Relaxed structures from a DFT study of C on As's site at the As core of the 30° Shockley partial in GaAs (F-43m)

They can include metastable forms and reference structures, such as a clean host or a free molecule. Learned potentials proposed many of the starting structures, and made any amorphous part.

The defect in the dipole's cell (As287CGa288, charge -1), relaxed in r2SCAN:
576
Lattice="21.4436 -19.6645 0.9696 20.3312 19.6645 -0.8532 0 0 16.0337" pbc="T T T"
As 12.49 9.404 -0.366
Ga 28.722 10.237 -0.281
As 17.184 6.132 -0.186
As 24.148 6.125 -0.152
Ga 19.506 6.941 -0.152
Ga 26.454 6.943 -0.204
As 19.486 9.396 -0.164
As 26.425 9.396 -0.206
Ga 14.823 10.212 -0.237
Ga 21.804 10.215 -0.156
As 14.855 12.674 -0.208
Ga 17.228 3.68 -0.113
Ga 24.212 3.671 -0.099
As 21.812 12.672 -0.119
Ga 17.187 13.488 -0.132
Ga 24.124 13.501 -0.143
As 24.158 15.958 -0.065
Ga 22.023 0.396 0.043
As 17.255 15.944 -0.045
Ga 19.587 16.78 -0.016
As 12.967 -0.45 0.144
Ga 15.208 0.418 0.053
Ga 26.862 -2.86 0.233
Ga 12.985 -2.906 0.295
As 31.644 -3.588 0.393
Ga 10.725 -6.271 0.488
Ga 31.623 -6.072 0.492
As 10.747 -3.858 0.508
As 8.392 -6.993 0.605
Ga 6.116 -2.821 0.759
Ga 34.001 -2.808 0.861
As 6.191 -0.341 0.962
Ga 3.93 0.465 0.983
As 41.23 -0.423 1.103
Ga 38.941 0.411 1.162
As 4.309 2.893 1.239
As 34.164 -0.365 1.28
As 6.66 6.073 1.405
Ga 34.492 3.749 1.506
As 34.528 6.192 1.538
Ga 6.771 3.58 1.568
Ga 8.971 6.927 1.563
Ga 11.323 10.245 1.615
As 11.333 2.803 1.705
As 32.191 2.998 1.675
As 13.668 6.124 1.712
Ga 29.907 7.003 1.674
As 29.89 9.443 1.699
As 9.534 -0.535 1.805
Ga 13.666 3.67 1.815
Ga 27.677 3.681 1.849
As 27.62 6.139 1.791
Ga 15.998 6.937 1.803
As 15.991 9.395 1.782
As 22.959 9.393 1.844
Ga 18.317 10.21 1.838
Ga 25.269 10.212 1.807
As 25.265 12.664 1.841
As 18.419 2.855 1.907
As 25.379 2.856 1.908
Ga 20.734 3.669 1.917
As 20.673 6.123 1.86
Ga 22.986 6.939 1.853
As 18.338 12.667 1.875
Ga 20.659 13.49 1.896
As 23.218 -0.423 2.045
As 30.043 -0.407 1.953
Ga 25.518 0.402 2.007
As 20.714 15.944 1.98
Ga 23.029 16.787 1.964
As 16.274 -0.416 2.112
Ga 11.75 0.394 2.072
Ga 18.57 0.406 2.067
As 18.738 -16.789 2.208
Ga 21.053 -15.961 2.176
As 21.044 -3.688 2.189
Ga 16.408 -2.867 2.217
Ga 23.357 -2.875 2.189
As 21.114 -13.505 2.252
Ga 16.502 -12.67 2.313
Ga 23.439 -12.693 2.268
As 16.504 -10.219 2.337
As 23.455 -10.234 2.288
Ga 18.815 -9.408 2.291
Ga 25.783 -9.427 2.33
As 18.791 -6.955 2.275
As 25.771 -6.966 2.303
Ga 21.104 -6.142 2.256
As 14.116 -3.701 2.312
As 28.053 -3.681 2.281
Ga 30.373 -2.822 2.319
Ga 14.157 -6.153 2.356
Ga 28.095 -6.139 2.374
Ga 9.54 -2.936 2.431
Ga 32.171 0.656 2.376
As 30.447 -10.26 2.476
Ga 11.875 -9.431 2.471
As 11.86 -6.987 2.504
As 32.793 -6.94 2.533
Ga 7.235 -6.184 2.624
As 7.257 -3.742 2.681
Ga 35.133 -6.154 2.756
As 35.192 -3.694 2.843
Ga 7.532 0.809 2.846
Ga 37.548 -2.891 2.938
As 2.84 -0.42 2.979
Ga 0.559 0.421 3.04
As 37.793 -0.436 3.148
Ga 35.51 0.367 3.245
C 7.743 2.828 3.227
Ga 9.701 3.46 3.441
As 35.62 2.857 3.461
As 10.1 5.979 3.568
Ga 33.379 6.993 3.563
As 12.47 9.363 3.644
Ga 31.084 3.85 3.691
As 31.049 6.266 3.682
Ga 12.433 6.868 3.688
Ga 28.735 10.234 3.724
As 14.9 2.849 3.837
As 28.84 2.863 3.841
As 17.178 6.121 3.821
Ga 26.461 6.953 3.801
As 19.486 9.394 3.842
As 26.43 9.405 3.8
Ga 14.802 10.196 3.772
As 14.837 12.666 3.804
As 21.911 2.852 3.931
Ga 17.228 3.666 3.889
Ga 24.214 3.672 3.907
As 24.155 6.127 3.854
Ga 19.501 6.937 3.856
Ga 21.805 10.217 3.852
As 21.823 12.675 3.886
Ga 17.171 13.48 3.881
Ga 24.138 13.509 3.861
As 24.203 15.971 3.931
Ga 22.058 0.4 4.04
Ga 28.913 0.381 3.978
As 17.233 15.938 3.975
Ga 19.563 16.774 3.997
As 19.764 -0.419 4.062
As 26.627 -0.422 4.055
Ga 15.042 0.406 4.083
As 22.193 -16.783 4.172
Ga 17.585 -15.965 4.232
Ga 24.531 -15.97 4.174
As 17.577 -3.691 4.219
As 24.532 -3.697 4.218
Ga 19.879 -2.871 4.184
As 12.723 -0.431 4.202
As 17.643 -13.505 4.3
As 24.6 -13.507 4.266
Ga 19.956 -12.687 4.264
Ga 26.943 -12.697 4.337
As 19.969 -10.229 4.292
As 26.955 -10.232 4.348
Ga 22.288 -9.416 4.288
As 15.328 -6.963 4.344
As 22.268 -6.96 4.27
Ga 24.591 -6.153 4.292
Ga 17.633 -6.142 4.281
Ga 12.938 -2.873 4.304
Ga 26.849 -2.868 4.25
As 13.049 -10.235 4.442
Ga 15.351 -9.41 4.354
As 29.299 -6.936 4.405
As 31.66 -3.584 4.397
Ga 29.286 -9.412 4.455
Ga 10.668 -6.122 4.493
Ga 31.629 -6.069 4.497
As 10.632 -3.642 4.508
As 8.383 -6.982 4.612
Ga 6.194 -2.839 4.712
As 6.45 -0.365 4.803
Ga 34.041 -2.845 4.853
Ga 4.104 0.432 4.935
Ga 32.257 0.652 4.861
Ga 6.775 3.526 4.916
As 41.157 -0.426 5.131
Ga 38.871 0.414 5.205
As 4.332 2.875 5.153
As 34.38 -0.431 5.276
As 6.665 6.034 5.32
Ga 34.514 3.755 5.487
As 34.535 6.196 5.547
Ga 8.965 6.904 5.522
As 11.278 2.764 5.606
As 32.229 2.978 5.64
Ga 11.32 10.242 5.616
As 13.648 6.086 5.721
Ga 29.901 7.011 5.713
As 29.887 9.448 5.719
Ga 13.631 3.615 5.781
Ga 27.668 3.686 5.828
As 27.614 6.142 5.8
Ga 15.981 6.918 5.805
As 15.985 9.381 5.785
Ga 18.313 10.201 5.842
Ga 25.266 10.205 5.816
As 30.243 -0.35 5.947
As 18.425 2.854 5.908
As 25.372 2.856 5.918
Ga 20.737 3.668 5.923
As 20.675 6.121 5.865
Ga 22.987 6.936 5.857
As 22.957 9.389 5.851
As 18.34 12.659 5.878
As 25.256 12.655 5.853
Ga 20.661 13.488 5.897
Ga 18.586 0.405 6.038
Ga 25.481 0.401 6.045
As 20.724 15.944 5.975
Ga 23.043 16.789 5.951
As 16.296 -0.421 6.058
As 23.191 -0.426 6.073
As 18.724 -16.787 6.223
Ga 21.045 -15.959 6.186
As 21.04 -3.69 6.205
Ga 16.408 -2.872 6.211
Ga 23.352 -2.877 6.202
As 21.109 -13.503 6.26
Ga 16.507 -12.667 6.32
Ga 23.434 -12.686 6.26
As 23.455 -10.227 6.295
Ga 18.815 -9.407 6.303
Ga 25.785 -9.418 6.34
As 18.789 -6.954 6.289
As 25.779 -6.956 6.313
Ga 14.161 -6.158 6.35
Ga 21.102 -6.143 6.269
As 14.117 -3.708 6.288
As 28.076 -3.661 6.286
Ga 30.402 -2.785 6.317
Ga 11.606 0.415 6.276
As 16.505 -10.217 6.351
Ga 11.875 -9.435 6.445
As 11.862 -6.994 6.441
Ga 28.106 -6.125 6.38
As 30.448 -10.277 6.479
As 32.788 -6.942 6.541
Ga 7.223 -6.19 6.636
Ga 9.525 -2.995 6.64
As 7.221 -3.747 6.714
Ga 35.126 -6.153 6.773
As 35.176 -3.692 6.877
As 2.883 -0.411 6.912
Ga 37.527 -2.88 6.959
Ga 0.594 0.421 6.99
Ga 7.346 0.451 6.96
As 37.709 -0.419 7.204
As 7.754 2.871 7.188
As 9.509 -0.61 7.27
Ga 35.414 0.444 7.336
As 35.605 2.903 7.483
Ga 10.14 3.566 7.584
As 10.144 6.059 7.578
Ga 33.372 6.999 7.571
As 12.489 9.397 7.648
Ga 31.086 3.733 7.678
As 31.068 6.186 7.681
Ga 12.467 6.919 7.693
Ga 28.719 10.236 7.733
As 14.914 2.847 7.825
As 28.812 2.887 7.84
As 17.181 6.126 7.824
Ga 26.453 6.941 7.812
As 26.423 9.393 7.81
Ga 14.821 10.208 7.778
As 14.854 12.671 7.808
Ga 28.999 0.441 7.912
As 21.906 2.849 7.941
Ga 17.231 3.674 7.884
Ga 24.212 3.67 7.917
As 24.147 6.123 7.864
Ga 19.503 6.937 7.861
As 19.483 9.391 7.851
Ga 21.8 10.208 7.859
As 21.804 12.663 7.896
Ga 17.186 13.486 7.884
Ga 24.114 13.485 7.871
As 24.141 15.938 7.946
As 26.699 -0.41 8.032
As 17.256 15.943 7.97
Ga 19.589 16.78 7.998
Ga 24.584 -15.965 8.142
As 19.72 -0.418 8.08
Ga 15.201 0.414 8.067
Ga 22.022 0.396 8.06
As 22.234 -16.784 8.156
Ga 17.587 -15.96 8.248
As 17.56 -3.686 8.23
As 24.543 -3.69 8.225
Ga 19.865 -2.869 8.195
As 12.959 -0.456 8.154
As 17.643 -13.501 8.312
As 24.6 -13.511 8.256
Ga 26.95 -12.754 8.289
Ga 19.957 -12.686 8.273
As 26.963 -10.271 8.338
As 19.973 -10.229 8.302
Ga 22.291 -9.415 8.297
As 22.275 -6.959 8.279
Ga 17.62 -6.14 8.292
Ga 24.597 -6.147 8.3
Ga 12.984 -2.913 8.307
Ga 26.861 -2.86 8.251
Ga 15.339 -9.41 8.364
As 15.312 -6.958 8.356
As 29.295 -6.946 8.412
As 31.644 -3.589 8.409
As 13.027 -10.214 8.452
Ga 29.285 -9.426 8.454
Ga 10.728 -6.298 8.495
Ga 31.623 -6.074 8.506
As 10.756 -3.892 8.506
As 8.387 -6.993 8.616
Ga 6.105 -2.887 8.746
Ga 34.001 -2.809 8.877
As 6.146 -0.418 8.894
Ga 3.908 0.444 8.986
As 41.233 -0.421 9.116
Ga 38.943 0.411 9.177
As 4.236 2.884 9.21
Ga 6.601 3.678 9.227
As 34.165 -0.365 9.297
As 6.644 6.134 9.372
Ga 34.494 3.75 9.525
As 34.528 6.194 9.557
Ga 8.989 6.915 9.55
Ga 11.327 10.248 9.625
As 11.42 2.805 9.678
As 32.193 2.998 9.693
As 13.68 6.125 9.725
Ga 29.905 7.005 9.692
As 29.887 9.446 9.716
As 9.582 -0.619 9.794
Ga 13.731 3.667 9.802
As 27.618 6.139 9.809
Ga 16.006 6.941 9.815
As 15.997 9.399 9.797
Ga 25.267 10.208 9.824
As 18.418 2.856 9.916
As 25.377 2.856 9.926
Ga 20.732 3.668 9.931
Ga 27.675 3.681 9.867
As 20.672 6.122 9.874
Ga 22.985 6.937 9.868
As 22.958 9.391 9.86
Ga 18.321 10.212 9.853
As 18.34 12.669 9.891
As 25.262 12.659 9.857
Ga 20.66 13.49 9.912
As 30.044 -0.408 9.97
Ga 25.517 0.402 10.024
As 20.714 15.946 9.997
Ga 23.032 16.78 9.981
As 16.271 -0.415 10.128
As 23.217 -0.423 10.063
Ga 11.766 0.399 10.094
Ga 18.568 0.408 10.083
As 18.75 -16.789 10.221
Ga 21.072 -15.963 10.18
As 21.044 -3.689 10.207
Ga 16.406 -2.867 10.235
Ga 23.357 -2.876 10.208
As 21.118 -13.507 10.264
Ga 16.503 -12.67 10.331
Ga 23.442 -12.696 10.269
As 23.458 -10.238 10.301
Ga 18.816 -9.409 10.309
Ga 25.789 -9.441 10.334
As 18.791 -6.955 10.293
As 25.774 -6.977 10.316
Ga 21.105 -6.143 10.274
As 14.114 -3.701 10.328
As 28.053 -3.684 10.298
Ga 30.373 -2.823 10.334
As 16.504 -10.219 10.355
Ga 14.154 -6.154 10.373
Ga 28.096 -6.143 10.389
Ga 9.558 -3.002 10.44
Ga 32.171 0.656 10.393
As 30.451 -10.268 10.489
Ga 11.874 -9.433 10.491
As 11.858 -6.99 10.524
As 32.794 -6.938 10.547
Ga 7.233 -6.189 10.64
As 7.251 -3.747 10.699
Ga 35.135 -6.152 10.77
Ga 7.497 0.421 10.783
As 35.194 -3.692 10.858
Ga 37.551 -2.889 10.954
As 2.841 -0.421 10.999
Ga 0.557 0.42 11.056
As 37.797 -0.434 11.165
Ga 35.513 0.368 11.262
As 7.793 2.835 11.271
As 35.629 2.858 11.477
Ga 10.168 3.581 11.606
As 10.162 6.068 11.598
Ga 33.379 6.996 11.582
Ga 31.083 3.851 11.707
As 31.049 6.267 11.698
Ga 12.488 6.926 11.705
As 12.493 9.403 11.659
Ga 28.733 10.238 11.743
As 17.183 6.124 11.837
Ga 26.46 6.953 11.819
As 26.429 9.406 11.818
Ga 14.823 10.219 11.789
As 14.847 12.683 11.82
As 14.921 2.854 11.855
As 21.905 2.853 11.949
As 28.839 2.863 11.858
Ga 17.244 3.669 11.906
Ga 24.21 3.672 11.925
As 24.154 6.127 11.871
Ga 19.504 6.938 11.872
As 19.487 9.394 11.859
Ga 21.805 10.214 11.869
As 21.818 12.671 11.904
Ga 17.18 13.49 11.899
Ga 24.132 13.497 11.88
Ga 28.913 0.38 11.995
As 17.239 15.946 11.992
As 24.187 15.954 11.955
Ga 19.569 16.779 12.016
As 19.763 -0.417 12.078
As 26.627 -0.424 12.072
Ga 15.052 0.411 12.103
Ga 22.057 0.402 12.057
As 22.201 -16.784 12.189
Ga 17.597 -15.966 12.247
Ga 24.534 -15.957 12.199
As 17.576 -3.689 12.236
As 24.535 -3.705 12.234
Ga 19.878 -2.87 12.201
As 12.729 -0.432 12.22
As 17.648 -13.506 12.316
As 24.594 -13.503 12.283
Ga 19.962 -12.691 12.28
Ga 26.929 -12.701 12.343
As 19.973 -10.233 12.309
Ga 22.293 -9.421 12.305
As 22.271 -6.965 12.287
Ga 24.596 -6.163 12.309
Ga 17.632 -6.142 12.298
Ga 12.939 -2.878 12.322
Ga 26.85 -2.87 12.267
As 26.958 -10.237 12.363
Ga 15.35 -9.41 12.371
As 15.327 -6.961 12.362
As 29.301 -6.94 12.42
As 31.661 -3.584 12.414
As 13.047 -10.232 12.463
Ga 29.291 -9.417 12.468
Ga 10.668 -6.125 12.517
Ga 31.63 -6.069 12.513
As 10.633 -3.647 12.538
As 8.379 -6.977 12.634
Ga 6.175 -2.885 12.755
Ga 34.042 -2.845 12.869
As 6.425 -0.425 12.861
Ga 32.257 0.651 12.877
Ga 4.099 0.419 12.965
As 41.163 -0.422 13.153
Ga 38.875 0.415 13.223
As 4.262 2.874 13.225
As 34.381 -0.43 13.291
Ga 6.613 3.67 13.316
As 6.656 6.131 13.383
Ga 34.516 3.754 13.501
As 34.537 6.196 13.563
Ga 8.996 6.922 13.572
Ga 11.327 10.253 13.636
As 11.381 2.789 13.711
As 32.231 2.978 13.654
As 13.67 6.113 13.744
Ga 29.901 7.012 13.729
As 29.887 9.45 13.736
Ga 13.713 3.648 13.825
Ga 27.667 3.686 13.844
As 27.614 6.143 13.817
Ga 16 6.934 13.825
As 15.995 9.394 13.804
Ga 25.268 10.208 13.835
As 18.421 2.858 13.937
As 25.37 2.856 13.934
Ga 20.735 3.67 13.945
As 20.675 6.124 13.884
Ga 22.988 6.938 13.875
As 22.959 9.392 13.869
Ga 18.322 10.209 13.861
As 18.345 12.666 13.896
As 25.259 12.659 13.873
Ga 20.665 13.492 13.917
As 30.243 -0.351 13.963
As 20.726 15.947 13.996
Ga 23.044 16.793 13.979
As 16.299 -0.418 14.078
As 23.192 -0.427 14.089
Ga 18.589 0.409 14.057
Ga 25.481 0.401 14.062
As 18.734 -16.787 14.242
Ga 21.06 -15.961 14.214
As 21.041 -3.691 14.22
Ga 16.408 -2.87 14.23
Ga 23.353 -2.879 14.217
As 21.113 -13.505 14.281
Ga 16.509 -12.667 14.336
Ga 23.437 -12.689 14.292
As 23.459 -10.231 14.316
Ga 18.817 -9.408 14.319
As 18.79 -6.955 14.305
As 25.783 -6.967 14.333
Ga 21.103 -6.144 14.285
As 14.117 -3.705 14.308
As 28.076 -3.664 14.302
Ga 30.402 -2.786 14.334
Ga 11.618 0.394 14.294
As 16.507 -10.217 14.366
Ga 25.792 -9.433 14.367
Ga 14.16 -6.155 14.368
Ga 28.108 -6.128 14.397
As 30.453 -10.264 14.5
Ga 11.873 -9.429 14.467
As 11.86 -6.985 14.47
As 32.79 -6.934 14.559
Ga 7.226 -6.182 14.666
Ga 9.521 -2.973 14.668
Ga 35.13 -6.148 14.792
As 7.222 -3.739 14.762
As 35.177 -3.688 14.895
As 2.89 -0.409 14.948
Ga 37.529 -2.877 14.976
Ga 0.599 0.423 15.018
Ga 7.34 0.462 15.005
As 37.71 -0.417 15.22
As 9.51 -0.579 15.302
Ga 35.415 0.444 15.352
As 7.748 2.87 15.388
As 35.605 2.903 15.498
Ga 10.141 3.583 15.633
As 10.146 6.074 15.621
Ga 33.372 6.999 15.586
Ga 31.086 3.732 15.692
As 31.069 6.186 15.696
Ga 12.47 6.928 15.715
Ga 29 0.441 15.928
As 14.906 2.854 15.884
As 28.813 2.887 15.855
As 26.699 -0.411 16.048
As 21.907 2.85 15.96
As 19.722 -0.417 16.097
As 22.229 -16.784 16.202
Ga 24.578 -15.967 16.236
As 17.562 -3.686 16.246
As 24.543 -3.69 16.24
Ga 19.866 -2.869 16.21
Ga 17.587 -15.96 16.264
As 17.644 -13.502 16.328
As 24.6 -13.511 16.292
Ga 19.958 -12.686 16.293
As 19.973 -10.229 16.318
Ga 22.292 -9.415 16.316
As 22.276 -6.959 16.294
Ga 17.621 -6.14 16.307
Ga 24.598 -6.147 16.316
Ga 26.948 -12.752 16.38
As 26.964 -10.27 16.385
Ga 15.34 -9.41 16.38
As 15.313 -6.958 16.373
As 29.295 -6.942 16.43
As 13.028 -10.215 16.468
Ga 29.285 -9.42 16.48
